Relaxed structures: F-43m GaSb(111)A on Immm CsO(010)

4 cells of GaSb(111)A on 2 of CsO(010), with [1-10] along [100]; the film is strained by +0.0% and −0.9% in the plane and +0.4% along its normal. The learned potential PET-MAD placed the film on the substrate, for up to three pairs of terminations. DFT then relaxed up to 6 Å on each side of the interface, with the rest of the substrate held and the rest of the film rigid, and the same atoms of each slab alone.

The interface (24 Cs, 28 Ga, 24 O and 28 Sb atoms), relaxed in r2SCAN+rVV10:
104
Lattice="-8.5614 0 0 -4.2807 -7.4847 0 0 0 56" pbc="T T F"
O -8.564 -7.478 6.756
O -4.283 -7.478 6.756
Cs -10.707 -5.69 7.301
Cs -6.426 -5.69 7.301
Cs -6.421 -1.786 7.293
Cs -2.14 -1.786 7.293
O -8.562 -0.004 8.259
O -4.281 -0.004 8.259
O -6.422 -3.743 9.789
O -2.142 -3.743 9.789
Cs -8.56 -5.585 10.569
Cs -4.279 -5.585 10.569
Cs -8.566 -1.895 10.568
Cs -4.285 -1.895 10.568
O -6.421 -3.742 11.299
O -2.14 -3.742 11.299
O -4.281 0 12.985
O 0 0 12.985
Cs -10.702 -5.622 13.738
Cs -6.421 -5.622 13.738
Cs -6.421 -1.863 13.738
Cs -2.14 -1.863 13.738
O -4.281 0 14.491
O 0 0 14.491
O -6.421 -3.742 16.176
O -2.14 -3.742 16.176
Cs -8.561 -5.605 16.93
Cs -4.281 -5.605 16.93
Cs -8.561 -1.88 16.93
Cs -4.281 -1.88 16.93
O -6.421 -3.742 17.683
O -2.14 -3.742 17.683
O -4.279 -7.46 19.379
O -8.565 -7.434 19.37
Cs -6.391 -1.837 20.097
Cs -2.143 -1.833 20.104
Cs -10.719 -5.616 20.175
Cs -6.42 -5.619 20.175
O -8.555 -0.04 20.871
O -4.281 -0.004 20.863
O -6.466 -3.92 22.619
O -2.243 -3.875 22.643
Cs -8.429 -1.824 23.267
Cs -4.161 -1.732 23.329
Cs -4.339 -5.599 23.445
Cs -8.64 -5.549 23.42
O -6.255 -3.499 24.037
O -1.995 -3.481 24.062
Ga -6.412 -4.158 25.971
Ga -2.395 -4.097 25.974
Sb -6.867 -6.805 26.447
Sb -10.586 -6.73 26.446
Ga -0.15 -0.262 26.599
Sb -4.425 -2.622 26.724
Sb -8.685 -2.925 26.777
Ga -10.807 -6.756 29.163
Ga -6.571 -6.765 29.163
Ga -4.394 -3.072 29.286
Ga -8.672 -3.007 29.403
Sb -4.408 -5.555 30.13
Sb -8.687 -5.522 30.158
Sb -2.284 -1.75 30.172
Sb -6.499 -1.743 30.169
Ga -8.672 -5.484 32.801
Ga -4.392 -5.484 32.801
Ga -6.532 -1.742 32.801
Ga -2.251 -1.742 32.801
Sb -10.813 -4.23 33.695
Sb -6.532 -4.23 33.695
Sb -8.673 -0.487 33.695
Sb -4.392 -0.487 33.695
Ga -10.813 -4.237 36.342
Ga -6.532 -4.237 36.342
Ga -8.672 -0.495 36.342
Ga -4.392 -0.495 36.342
Sb -10.813 -6.724 37.236
Sb -6.532 -6.724 37.236
Sb -8.673 -2.982 37.236
Sb -4.392 -2.982 37.236
Ga -10.813 -6.732 39.883
Ga -6.532 -6.732 39.883
Ga -8.672 -2.99 39.883
Ga -4.392 -2.99 39.883
Sb -8.673 -5.477 40.777
Sb -4.392 -5.477 40.777
Sb -6.532 -1.735 40.777
Sb -2.252 -1.735 40.777
Ga -8.672 -5.484 43.423
Ga -4.392 -5.484 43.423
Ga -6.532 -1.742 43.423
Ga -2.251 -1.742 43.423
Sb -4.394 -0.486 44.106
Sb -10.813 -4.227 44.382
Sb -6.532 -4.227 44.38
Sb -8.672 -0.487 44.377
Ga -4.388 -0.47 46.618
Ga -10.679 -4.136 47.108
Ga -6.658 -4.128 47.104
Ga -8.676 -0.624 47.103
Sb -10.762 -6.731 47.832
Sb -6.584 -6.724 47.829
Sb -4.388 -2.89 47.843
Sb -8.669 -2.956 48.289
Ga -4.388 -0.458 49.222

The strained slab of F-43m GaSb(111)A alone (28 Ga and 28 Sb atoms), relaxed in r2SCAN+rVV10:
56
Lattice="-8.5614 0 0 -4.2807 -7.4847 0 0 0 35.84" pbc="T T F"
Sb -10.544 -6.857 6.601
Sb -6.94 -6.933 6.591
Ga -6.387 -4.368 6.584
Ga -10.963 -4.303 6.586
Sb -4.401 -2.667 6.598
Ga -0.165 -0.264 6.584
Sb -8.664 -2.953 6.684
Ga -10.838 -6.716 9.281
Ga -6.582 -6.729 9.271
Ga -4.419 -2.976 9.28
Ga -8.696 -2.971 9.374
Sb -8.704 -5.471 10.23
Sb -4.43 -5.47 10.196
Sb -6.543 -1.71 10.227
Sb -2.292 -1.719 10.229
Ga -8.694 -5.455 12.863
Ga -4.414 -5.455 12.863
Ga -6.554 -1.712 12.863
Ga -2.273 -1.712 12.863
Sb -10.835 -4.2 13.757
Sb -6.554 -4.2 13.757
Sb -8.695 -0.458 13.757
Sb -4.414 -0.458 13.757
Ga -10.835 -4.207 16.404
Ga -6.554 -4.207 16.404
Ga -8.694 -0.465 16.404
Ga -4.414 -0.465 16.404
Sb -10.835 -6.695 17.298
Sb -6.554 -6.695 17.298
Sb -8.695 -2.953 17.298
Sb -4.414 -2.953 17.298
Ga -10.835 -6.702 19.944
Ga -6.554 -6.702 19.944
Ga -8.694 -2.96 19.944
Ga -4.414 -2.96 19.944
Sb -8.695 -5.447 20.838
Sb -4.414 -5.447 20.838
Sb -6.554 -1.705 20.838
Sb -2.274 -1.705 20.838
Ga -8.694 -5.455 23.485
Ga -4.414 -5.455 23.485
Ga -6.554 -1.712 23.485
Ga -2.273 -1.712 23.485
Sb -4.416 -0.457 24.168
Sb -10.835 -4.198 24.444
Sb -6.554 -4.197 24.441
Sb -8.694 -0.457 24.439
Ga -4.41 -0.441 26.679
Ga -10.701 -4.106 27.17
Ga -6.68 -4.099 27.166
Ga -8.698 -0.594 27.164
Sb -10.784 -6.701 27.893
Sb -6.606 -6.695 27.89
Sb -4.41 -2.861 27.905
Sb -8.691 -2.926 28.351
Ga -4.41 -0.428 29.284

The interface (24 Cs, 28 Ga, 24 O and 28 Sb atoms), relaxed in r2SCAN+rVV10:
104
Lattice="-8.5614 0 0 -4.2807 -7.4847 0 0 0 57.6" pbc="T T F"
O -8.564 -7.478 7.106
O -4.283 -7.478 7.106
Cs -6.421 -1.786 7.643
Cs -2.14 -1.786 7.643
Cs -10.707 -5.69 7.651
Cs -6.426 -5.69 7.651
O -8.562 -0.004 8.609
O -4.281 -0.004 8.609
O -6.422 -3.743 10.138
O -2.142 -3.743 10.138
Cs -8.56 -5.585 10.919
Cs -4.279 -5.585 10.919
Cs -8.566 -1.895 10.918
Cs -4.285 -1.895 10.918
O -6.421 -3.742 11.649
O -2.14 -3.742 11.649
O -4.281 0 13.334
O 0 0 13.334
Cs -10.702 -5.622 14.088
Cs -6.421 -5.622 14.088
Cs -6.421 -1.863 14.088
Cs -2.14 -1.863 14.088
O -4.281 0 14.841
O 0 0 14.841
O -6.421 -3.742 16.526
O -2.14 -3.742 16.526
Cs -8.561 -5.605 17.28
Cs -4.281 -5.605 17.28
Cs -8.561 -1.88 17.28
Cs -4.281 -1.88 17.28
O -6.421 -3.742 18.033
O -2.14 -3.742 18.033
O -4.31 -0.052 19.705
O -8.529 -0.049 19.714
Cs -10.704 -5.577 20.287
Cs -6.415 -5.612 20.441
Cs -6.418 -1.821 20.694
Cs -2.138 -1.789 20.699
O -8.609 -7.324 21.177
O -4.228 -7.325 21.188
O -2.136 -3.459 23.029
O -6.404 -3.999 23.143
Cs -8.82 -5.672 23.45
Cs -4.015 -5.688 23.483
Cs -4.26 -2.083 24.431
O -10.698 -3.852 24.465
Cs -8.572 -2.093 24.454
O -6.411 -4.064 24.608
Sb -6.447 -5.952 25.936
Ga -8.405 -7.282 27.722
Ga -4.557 -7.296 27.764
Ga -6.48 -4.13 28.009
Ga -2.2 -3.745 28.491
Sb -10.762 -6.329 28.75
Sb -8.513 -2.439 28.682
Sb -4.437 -2.434 28.682
Sb -6.499 -6.398 29.345
Ga -8.579 -2.476 31.449
Ga -4.338 -2.477 31.445
Ga -10.741 -6.25 31.473
Ga -6.458 -6.227 31.856
Sb -8.598 -4.974 32.442
Sb -4.317 -4.974 32.442
Sb -6.457 -1.232 32.442
Sb -2.176 -1.232 32.442
Ga -8.597 -4.982 35.088
Ga -4.316 -4.982 35.088
Ga -6.457 -1.24 35.088
Ga -2.176 -1.24 35.088
Sb -8.598 -7.469 35.982
Sb -4.317 -7.469 35.982
Sb -6.457 -3.727 35.982
Sb -2.176 -3.727 35.982
Ga -8.597 -7.477 38.629
Ga -4.316 -7.477 38.629
Ga -6.457 -3.735 38.629
Ga -2.176 -3.735 38.629
Sb -10.738 -6.222 39.523
Sb -6.457 -6.222 39.523
Sb -8.598 -2.48 39.523
Sb -4.317 -2.48 39.523
Ga -10.738 -6.229 42.17
Ga -6.457 -6.229 42.17
Ga -8.597 -2.487 42.17
Ga -4.316 -2.487 42.17
Sb -8.598 -4.974 43.064
Sb -4.317 -4.974 43.064
Sb -6.457 -1.232 43.064
Sb -2.176 -1.232 43.064
Ga -8.606 -4.957 45.72
Ga -4.31 -4.958 45.721
Ga -6.456 -1.221 45.706
Ga -2.176 -1.23 45.72
Sb -8.59 -7.444 46.624
Sb -4.323 -7.445 46.626
Sb -6.458 -3.715 46.627
Sb -2.177 -3.708 46.601
Ga -2.184 -3.696 49.247
Ga -6.463 -3.124 49.221
Ga -8.102 -0.253 49.227
Ga -4.819 -0.251 49.224
Sb -10.742 -6.11 50.445
Sb -8.668 -2.486 50.455
Sb -4.258 -2.484 50.456

The strained slab of F-43m GaSb(111)A alone (28 Ga and 28 Sb atoms), relaxed in r2SCAN+rVV10:
56
Lattice="-8.5614 0 0 -4.2807 -7.4847 0 0 0 38.4" pbc="T T F"
Sb -6.497 -6.243 6.933
Ga -8.277 -7.275 8.826
Ga -4.704 -7.297 8.821
Ga -6.507 -4.155 8.822
Ga -2.221 -3.745 9.485
Sb -10.779 -6.346 9.632
Sb -8.533 -2.437 9.626
Sb -4.462 -2.436 9.628
Sb -6.487 -6.235 10.442
Ga -10.762 -6.253 12.396
Ga -8.589 -2.462 12.396
Ga -4.369 -2.465 12.393
Ga -6.48 -6.225 12.935
Sb -8.618 -4.966 13.418
Sb -4.337 -4.966 13.418
Sb -6.478 -1.224 13.418
Sb -2.197 -1.224 13.418
Ga -8.618 -4.974 16.065
Ga -4.337 -4.974 16.065
Ga -6.477 -1.232 16.065
Ga -2.197 -1.232 16.065
Sb -8.618 -7.461 16.959
Sb -4.337 -7.461 16.959
Sb -6.478 -3.719 16.959
Sb -2.197 -3.719 16.959
Ga -8.618 -7.469 19.605
Ga -4.337 -7.469 19.605
Ga -6.477 -3.727 19.605
Ga -2.197 -3.727 19.605
Sb -10.758 -6.214 20.499
Sb -6.478 -6.214 20.499
Sb -8.618 -2.472 20.499
Sb -4.337 -2.472 20.499
Ga -10.758 -6.221 23.146
Ga -6.477 -6.221 23.146
Ga -8.618 -2.479 23.146
Ga -4.337 -2.479 23.146
Sb -8.618 -4.966 24.04
Sb -4.337 -4.966 24.04
Sb -6.478 -1.224 24.04
Sb -2.197 -1.224 24.04
Ga -4.331 -4.95 26.697
Ga -8.627 -4.949 26.696
Ga -6.477 -1.213 26.682
Ga -2.197 -1.222 26.697
Sb -8.611 -7.436 27.601
Sb -4.344 -7.437 27.602
Sb -6.479 -3.707 27.604
Sb -2.197 -3.7 27.578
Ga -2.205 -3.688 30.224
Ga -6.484 -3.116 30.197
Ga -8.123 -0.245 30.203
Ga -4.84 -0.242 30.2
Sb -10.763 -6.102 31.422
Sb -8.688 -2.478 31.431
Sb -4.278 -2.476 31.433
